Relaxed crystal structures

CaYZn4 (Immm), relaxed in r2SCAN:
{"group": "Immm", "cell": {"a": 4.431, "b": 7.263, "c": 7.659}, "sites": [["Ca", "2a", 0, 0, 0], ["Y", "2d", 0.5, 0, 0.5], ["Zn", "8l", 0, 0.2379, 0.3326]]}

CaZn2OS2 (P3m1), relaxed in r2SCAN:
{"group": "P3m1", "cell": {"a": 3.751, "c": 8.93}, "sites": [["O", "1a", 0, 0, 0], ["Zn", "1a", 0, 0, 0.2145], ["S", "1b", "1/3", "2/3", 0.3083], ["Zn", "1b", "1/3", "2/3", 0.5653], ["S", "1c", "2/3", "1/3", 0.6719], ["Ca", "1b", "1/3", "2/3", 0.9239]]}

Ca3Zn4ON4 (R-3m), relaxed in r2SCAN:
{"group": "R-3m", "cell": {"a": 3.432, "c": 44.175}, "sites": [["Ca", "3a", 0, 0, 0], ["Ca", "6c", 0, 0, 0.1355], ["Zn", "6c", 0, 0, 0.2843], ["Zn", "6c", 0, 0, 0.4198], ["N", "6c", 0, 0, 0.3687], ["N", "6c", 0, 0, 0.2332], ["O", "3b", 0, 0, 0.5]]}

BaCa2Zn4ON4 (R-3m), relaxed in r2SCAN:
{"group": "R-3m", "cell": {"a": 3.492, "c": 45.908}, "sites": [["Ba", "3a", 0, 0, 0], ["Ca", "6c", 0, 0, 0.137], ["Zn", "6c", 0, 0, 0.2785], ["Zn", "6c", 0, 0, 0.4236], ["N", "6c", 0, 0, 0.3757], ["N", "6c", 0, 0, 0.2301], ["O", "3b", 0, 0, 0.5]]}

NaCa2Zn4N4F (P21/m), relaxed in r2SCAN:
{"group": "P2_1/m", "cell": {"a": 5.947, "b": 3.435, "c": 14.873, "beta": 97.79}, "sites": [["Ca", "2e", 0.253, 0.25, 0.0011], ["Ca", "2e", 0.3802, 0.25, 0.3935], ["Na", "2e", 0.1113, 0.25, 0.597], ["Zn", "2e", 0.9637, 0.25, 0.1443], ["Zn", "2e", 0.5305, 0.25, 0.8505], ["Zn", "2e", 0.6842, 0.25, 0.2633], ["Zn", "2e", 0.8404, 0.25, 0.7438], ["N", "2e", 0.6188, 0.25, 0.1066], ["N", "2e", 0.8802, 0.25, 0.8945], ["N", "2e", 0.0238, 0.25, 0.2996], ["N", "2e", 0.4849, 0.25, 0.6989], ["F", "2e", 0.7268, 0.25, 0.5041]]}

CaMgZn4N4 (P-3m1), relaxed in r2SCAN:
{"group": "P-3m1", "cell": {"a": 3.379, "c": 11.68}, "sites": [["Ca", "1a", 0, 0, 0], ["Mg", "1b", 0, 0, 0.5], ["Zn", "2d", "1/3", "2/3", 0.8129], ["Zn", "2d", "1/3", "2/3", 0.3322], ["N", "2d", "1/3", "2/3", 0.1346], ["N", "2d", "1/3", "2/3", 0.6144]]}

Ca2MgZn4ON4 (P21/m), relaxed in r2SCAN:
{"group": "P2_1/m", "cell": {"a": 5.87, "b": 3.367, "c": 14.579, "beta": 97.49}, "sites": [["Ca", "2e", 0.2525, 0.25, 0.0019], ["Ca", "2e", 0.3813, 0.25, 0.4111], ["Mg", "2e", 0.1002, 0.25, 0.5844], ["Zn", "2e", 0.9603, 0.25, 0.1497], ["Zn", "2e", 0.5281, 0.25, 0.8472], ["Zn", "2e", 0.6777, 0.25, 0.272], ["Zn", "2e", 0.8334, 0.25, 0.7346], ["N", "2e", 0.6184, 0.25, 0.1066], ["N", "2e", 0.8799, 0.25, 0.8889], ["N", "2e", 0.0166, 0.25, 0.3131], ["N", "2e", 0.4795, 0.25, 0.6905], ["O", "2e", 0.7779, 0.25, 0.4959]]}

SrCa2Zn4ON4 (R3m), relaxed in r2SCAN:
{"group": "R3m", "cell": {"a": 3.47, "c": 44.884}, "sites": [["Ca", "3a", 0, 0, 0], ["Ca", "3a", 0, 0, 0.1324], ["Sr", "3a", 0, 0, 0.8638], ["Zn", "3a", 0, 0, 0.2854], ["Zn", "3a", 0, 0, 0.7146], ["Zn", "3a", 0, 0, 0.4177], ["Zn", "3a", 0, 0, 0.5823], ["N", "3a", 0, 0, 0.368], ["N", "3a", 0, 0, 0.632], ["N", "3a", 0, 0, 0.2358], ["N", "3a", 0, 0, 0.7643], ["O", "3a", 0, 0, 0.4961]]}

Ca3MgZn6N6F2 (R3m), relaxed in r2SCAN:
{"group": "R3m", "cell": {"a": 3.439, "c": 63.684}, "sites": [["Ca", "3a", 0, 0, 0], ["Ca", "3a", 0, 0, 0.094], ["Ca", "3a", 0, 0, 0.275], ["Mg", "3a", 0, 0, 0.1845], ["Zn", "3a", 0, 0, 0.3675], ["Zn", "3a", 0, 0, 0.7267], ["Zn", "3a", 0, 0, 0.4613], ["Zn", "3a", 0, 0, 0.8207], ["Zn", "3a", 0, 0, 0.5482], ["Zn", "3a", 0, 0, 0.9075], ["N", "3a", 0, 0, 0.6913], ["N", "3a", 0, 0, 0.4028], ["N", "3a", 0, 0, 0.7852], ["N", "3a", 0, 0, 0.4969], ["N", "3a", 0, 0, 0.872], ["N", "3a", 0, 0, 0.5838], ["F", "3a", 0, 0, 0.9572], ["F", "3a", 0, 0, 0.3179]]}

Ca5MgZn8O2N8 (R-3m), relaxed in r2SCAN:
{"group": "R-3m", "cell": {"a": 3.407, "c": 87.485}, "sites": [["Mg", "3a", 0, 0, 0], ["Ca", "6c", 0, 0, 0.0663], ["Ca", "6c", 0, 0, 0.1351], ["Ca", "3b", 0, 0, 0.5], ["Zn", "6c", 0, 0, 0.3556], ["Zn", "6c", 0, 0, 0.2919], ["Zn", "6c", 0, 0, 0.4245], ["Zn", "6c", 0, 0, 0.2231], ["N", "6c", 0, 0, 0.3181], ["N", "6c", 0, 0, 0.3817], ["N", "6c", 0, 0, 0.2491], ["N", "6c", 0, 0, 0.4505], ["O", "6c", 0, 0, 0.1824]]}

Ca5MgZn8O2N8 (P63mc), relaxed in r2SCAN:
{"group": "P6_3mc", "cell": {"a": 3.433, "c": 58.157}, "sites": [["Mg", "2b", "1/3", "2/3", 0], ["O", "2a", 0, 0, 0], ["O", "2a", 0, 0, 0.1985], ["Ca", "2b", "1/3", "2/3", 0.572], ["Ca", "2b", "1/3", "2/3", 0.6749], ["Ca", "2b", "1/3", "2/3", 0.2222], ["Ca", "2b", "1/3", "2/3", 0.3251], ["Ca", "2b", "1/3", "2/3", 0.428], ["Zn", "2a", 0, 0, 0.0361], ["Zn", "2b", "1/3", "2/3", 0.1092], ["Zn", "2a", 0, 0, 0.1376], ["Zn", "2a", 0, 0, 0.2594], ["Zn", "2b", "1/3", "2/3", 0.7879], ["Zn", "2a", 0, 0, 0.3623], ["Zn", "2b", "1/3", "2/3", 0.8908], ["Zn", "2a", 0, 0, 0.4639], ["N", "2b", "1/3", "2/3", 0.0443], ["N", "2a", 0, 0, 0.0989], ["N", "2b", "1/3", "2/3", 0.148], ["N", "2b", "1/3", "2/3", 0.749], ["N", "2a", 0, 0, 0.2982], ["N", "2b", "1/3", "2/3", 0.852], ["N", "2a", 0, 0, 0.4011], ["N", "2b", "1/3", "2/3", 0.9557]]}
